Relaxed structures from a DFT study of a free-standing (001) film of 6 cation layers cut from monoclinic (P21/c) HfO2; with 1 × (O replaced by 2 F) on each face per 26 Å² cell

They can include metastable forms, forms that only their symmetry keeps from distorting, and reference structures, such as a clean host or a free molecule. Many lattices were held, and may come from another functional. Learned potentials proposed many of the starting structures, and made any amorphous part.

A film (4 F, 12 Hf and 22 O atoms), relaxed in r2SCAN+rVV10:
38
Lattice="5.0868 0 0 0 5.1829 0 0 0 29.5" pbc="T T F"
F 3.923 4.008 6.977
F 4.243 1.495 7.151
O 1.251 4.403 7.825
Hf 2.92 0.188 8.143
Hf 0.103 2.935 8.421
O 1.752 1.781 8.676
O 3.571 3.953 9.486
O 4.046 1.264 9.69
O 0.758 3.437 10.377
Hf 2.502 2.385 10.632
Hf 4.703 4.99 11.086
O 1.365 0.837 11.312
O 3.132 3.847 12.056
O 3.643 1.349 12.267
O 0.336 4.367 12.997
Hf 2.082 0.225 13.238
Hf 4.276 2.817 13.671
O 0.935 1.776 13.908
O 2.711 3.941 14.648
O 3.219 1.26 14.852
O 4.995 3.426 15.592
Hf 1.654 2.385 15.83
Hf 3.848 4.976 16.263
O 0.508 0.834 16.504
O 2.287 3.852 17.233
O 2.798 1.354 17.445
O 4.565 4.364 18.189
Hf 1.227 0.211 18.414
Hf 3.428 2.816 18.868
O 0.085 1.764 19.123
O 1.884 3.937 19.81
O 2.358 1.248 20.014
O 4.178 3.42 20.825
Hf 0.739 2.266 21.079
Hf 3.01 5.013 21.357
O 4.679 0.799 21.675
F 1.686 3.707 22.349
F 2.007 1.194 22.523

A film (4 F, 12 Hf and 22 O atoms), relaxed in r2SCAN+rVV10:
38
Lattice="5.0868 0 0 0 5.1829 0 0 0 29.6" pbc="T T F"
F 3.932 4.006 7.016
F 4.241 1.49 7.198
O 1.264 4.385 7.844
Hf 2.921 0.18 8.185
Hf 0.109 2.934 8.459
O 1.744 1.762 8.725
O 3.574 3.945 9.526
O 4.042 1.259 9.74
O 0.77 3.451 10.403
Hf 2.5 2.378 10.678
Hf 4.701 4.981 11.133
O 1.35 0.852 11.376
O 3.131 3.841 12.101
O 3.637 1.338 12.325
O 0.348 4.334 13.024
Hf 2.075 0.22 13.292
Hf 4.271 2.812 13.724
O 0.91 1.739 13.99
O 2.706 3.932 14.699
O 3.206 1.257 14.922
O 5.01 3.459 15.618
Hf 1.644 2.383 15.895
Hf 3.833 4.961 16.329
O 0.46 0.881 16.616
O 2.279 3.849 17.292
O 2.777 1.341 17.526
O 4.586 4.292 18.218
Hf 1.196 0.227 18.49
Hf 3.435 2.787 18.947
O 0.002 1.669 19.289
O 1.846 3.897 19.858
O 2.315 1.242 20.115
O 4.19 3.495 20.883
Hf 0.815 2.412 21.211
Hf 2.853 4.911 21.466
F 4.538 0.932 21.923
O 1.617 3.757 22.393
F 1.894 1.201 22.584

A film (4 F, 12 Hf and 22 O atoms), relaxed in r2SCAN+rVV10:
38
Lattice="5.0868 0 0 0 5.1829 0 0 0 29.6" pbc="T T F"
F 4.03 3.995 7.022
O 4.303 1.437 7.214
F 1.387 4.258 7.676
Hf 3.068 0.282 8.14
Hf 0.02 2.783 8.394
O 1.729 1.695 8.726
O 3.608 3.952 9.49
O 4.073 1.298 9.75
O 0.838 3.533 10.308
Hf 2.485 2.407 10.66
Hf 4.725 4.965 11.115
O 1.328 0.911 11.396
O 3.146 3.852 12.08
O 3.64 1.34 12.319
O 0.384 4.297 12.977
Hf 2.086 0.233 13.28
Hf 4.277 2.811 13.711
O 0.898 1.715 14.006
O 2.715 3.934 14.683
O 3.209 1.264 14.917
O 5.027 3.483 15.594
Hf 1.647 2.387 15.889
Hf 3.838 4.966 16.32
O 0.454 0.902 16.623
O 2.285 3.858 17.281
O 2.779 1.346 17.52
O 4.596 4.287 18.203
Hf 1.199 0.233 18.485
Hf 3.44 2.791 18.94
O 0 1.665 19.292
O 1.851 3.9 19.85
O 2.317 1.246 20.11
O 4.195 3.503 20.874
Hf 0.818 2.415 21.206
Hf 2.857 4.916 21.459
F 4.537 0.941 21.924
O 1.621 3.762 22.386
F 1.895 1.204 22.578
